Relaxed surfaces of Cu2CdSiS4 (Pmn21)

Miller indices refer to the conventional cell with roughly a = 7.7 Å, b = 6.5 Å, c = 6.3 Å. A slab's termination, or an adsorbate's site, needn't be the most stable one. Unless it was free, the lattice is the bulk crystal's, which may come from another functional.

A (010) slab with H added as an adsorbate (4 Cd, 8 Cu, 1 H, 16 S and 4 Si atoms, net moment 1 μB), relaxed in RPBE with the first 22 atoms held:
33
Lattice="6.3601 0 0 0 7.7596 0 0 0 25.4515" pbc="T T F"
S 0.86 1.727 5.891
S 0.86 6.033 5.891
Cu 3.006 1.877 6.579
Cu 3.006 5.882 6.579
S 4.273 0 6.663
Si 0.107 0 6.946
Cd 0.123 3.88 7.122
S 3.852 3.88 7.311
S 0.6 0 9.083
Cd 3.206 0 9.101
Si 3.234 3.88 9.411
S 1.066 3.88 9.546
Cu 0.017 1.927 10.313
Cu 0.017 5.833 10.313
S 4.035 2.132 10.419
S 4.035 5.628 10.419
S 0.855 1.748 12.532
S 0.855 6.011 12.532
Cu 3.197 1.953 12.638
Cu 3.197 5.807 12.638
S 4.246 0 13.405
Si 0.054 0 13.541
Cd 0.02 3.876 13.827
S 3.785 3.876 13.869
S 0.666 7.745 15.638
Cd 3.294 0.01 15.843
Si 3.292 3.886 16.007
S 1.091 3.862 16.227
Cu 6.195 5.735 16.362
Cu 6.292 1.921 16.846
S 4.005 2.162 17.083
S 4.044 5.61 17.055
H 0.484 1.428 18.194

A (010) slab with H added as an adsorbate (4 Cd, 8 Cu, 1 H, 16 S and 4 Si atoms, net moment 1 μB), relaxed in RPBE with the first 22 atoms held:
33
Lattice="6.3601 0 0 0 7.7596 0 0 0 25.4515" pbc="T T F"
S 0.86 1.727 5.891
S 0.86 6.033 5.891
Cu 3.006 1.877 6.579
Cu 3.006 5.882 6.579
S 4.273 0 6.663
Si 0.107 0 6.946
Cd 0.123 3.88 7.122
S 3.852 3.88 7.311
S 0.6 0 9.083
Cd 3.206 0 9.101
Si 3.234 3.88 9.411
S 1.066 3.88 9.546
Cu 0.017 1.927 10.313
Cu 0.017 5.833 10.313
S 4.035 2.132 10.419
S 4.035 5.628 10.419
S 0.855 1.748 12.532
S 0.855 6.011 12.532
Cu 3.197 1.953 12.638
Cu 3.197 5.807 12.638
S 4.246 0 13.405
Si 0.054 0 13.541
S 3.66 3.922 13.908
Cd 6.341 3.908 13.915
H 5.606 2.202 14.737
S 0.71 7.737 15.637
Cd 3.336 0.055 15.851
Si 3.258 3.932 16.071
Cu 6.135 2.045 16.213
Cu 6.218 5.769 16.403
S 1.119 3.925 16.5
S 4.025 2.202 17.132
S 4.068 5.66 17.084

A (010) slab with H added as an adsorbate (4 Cd, 8 Cu, 1 H, 16 S and 4 Si atoms, net moment 1 μB), relaxed in RPBE with the first 22 atoms held:
33
Lattice="6.3601 0 0 0 7.7596 0 0 0 25.4515" pbc="T T F"
S 0.86 1.727 5.891
S 0.86 6.033 5.891
Cu 3.006 1.877 6.579
Cu 3.006 5.882 6.579
S 4.273 0 6.663
Si 0.107 0 6.946
Cd 0.123 3.88 7.122
S 3.852 3.88 7.311
S 0.6 0 9.083
Cd 3.206 0 9.101
Si 3.234 3.88 9.411
S 1.066 3.88 9.546
Cu 0.017 1.927 10.313
Cu 0.017 5.833 10.313
S 4.035 2.132 10.419
S 4.035 5.628 10.419
S 0.855 1.748 12.532
S 0.855 6.011 12.532
Cu 3.197 1.953 12.638
Cu 3.197 5.807 12.638
S 4.246 0 13.405
Si 0.054 0 13.541
Cd 0.094 3.889 13.881
S 3.864 4.003 13.877
H 2.71 1.748 14.244
S 0.606 0.029 15.651
Cd 3.224 0.286 15.811
Si 3.311 4.026 16.019
S 1.108 3.946 16.3
Cu 6.191 2.055 16.367
Cu 6.145 5.779 16.396
S 3.982 5.806 17.017
S 4.087 2.345 17.13

A (010) slab with H added as an adsorbate (4 Cd, 8 Cu, 1 H, 16 S and 4 Si atoms), relaxed in RPBE with the first 22 atoms held:
33
Lattice="6.3601 0 0 0 7.7596 0 0 0 25.4515" pbc="T T F"
S 0.86 1.727 5.891
S 0.86 6.033 5.891
Cu 3.006 1.877 6.579
Cu 3.006 5.882 6.579
S 4.273 0 6.663
Si 0.107 0 6.946
Cd 0.123 3.88 7.122
S 3.852 3.88 7.311
S 0.6 0 9.083
Cd 3.206 0 9.101
Si 3.234 3.88 9.411
S 1.066 3.88 9.546
Cu 0.017 1.927 10.313
Cu 0.017 5.833 10.313
S 4.035 2.132 10.419
S 4.035 5.628 10.419
S 0.855 1.748 12.532
S 0.855 6.011 12.532
Cu 3.197 1.953 12.638
Cu 3.197 5.807 12.638
S 4.246 0 13.405
Si 0.054 0 13.541
Cd 0.055 3.88 14.053
S 3.472 3.88 14.055
Cd 3.252 7.395 15.712
S 0.705 7.726 15.652
Si 3.305 3.963 16.199
Cu 0.282 2.184 16.321
Cu 0.138 5.478 16.378
S 4.348 2.054 16.826
S 4.337 5.597 17.142
S 1.457 3.849 17.272
H 4.051 2.152 18.151

A (010) slab with H added as an adsorbate (4 Cd, 8 Cu, 1 H, 16 S and 4 Si atoms), relaxed in RPBE with the first 22 atoms held:
33
Lattice="6.3601 0 0 0 7.7596 0 0 0 25.4515" pbc="T T F"
S 0.86 1.727 5.891
S 0.86 6.033 5.891
Cu 3.006 1.877 6.579
Cu 3.006 5.882 6.579
S 4.273 0 6.663
Si 0.107 0 6.946
Cd 0.123 3.88 7.122
S 3.852 3.88 7.311
S 0.6 0 9.083
Cd 3.206 0 9.101
Si 3.234 3.88 9.411
S 1.066 3.88 9.546
Cu 0.017 1.927 10.313
Cu 0.017 5.833 10.313
S 4.035 2.132 10.419
S 4.035 5.628 10.419
S 0.855 1.748 12.532
S 0.855 6.011 12.532
Cu 3.197 1.953 12.638
Cu 3.197 5.807 12.638
S 4.246 0 13.405
Si 0.054 0 13.541
Cd 0.104 3.878 13.894
S 3.826 3.859 13.995
S 0.61 0.003 15.647
Cd 3.231 7.44 15.75
Si 3.383 3.935 16.128
S 1.211 3.876 16.439
Cu 6.295 5.729 16.426
Cu 6.311 2.002 16.472
H 3.578 1.21 16.989
S 4.182 5.571 17.228
S 4.299 2.439 17.419

A (010) slab (4 Cd, 8 Cu, 16 S and 4 Si atoms), relaxed in RPBE with the first 22 atoms held:
32
Lattice="6.3601 0 0 0 7.7596 0 0 0 25.4515" pbc="T T F"
S 0.86 1.727 5.891
S 0.86 6.033 5.891
Cu 3.006 1.877 6.579
Cu 3.006 5.882 6.579
S 4.273 0 6.663
Si 0.107 0 6.946
Cd 0.123 3.88 7.122
S 3.852 3.88 7.311
S 0.6 0 9.083
Cd 3.206 0 9.101
Si 3.234 3.88 9.411
S 1.066 3.88 9.546
Cu 0.017 1.927 10.313
Cu 0.017 5.833 10.313
S 4.035 2.132 10.419
S 4.035 5.628 10.419
S 0.855 1.748 12.532
S 0.855 6.011 12.532
Cu 3.197 1.953 12.638
Cu 3.197 5.807 12.638
S 4.246 0 13.405
Si 0.054 0 13.541
Cd 0.023 3.878 13.85
S 3.78 3.879 13.87
S 0.67 0 15.641
Cd 3.298 0.001 15.824
Si 3.286 3.882 16.005
S 1.089 3.877 16.288
Cu 6.176 2.001 16.365
Cu 6.183 5.754 16.369
S 4.037 2.154 17.061
S 4.036 5.608 17.06
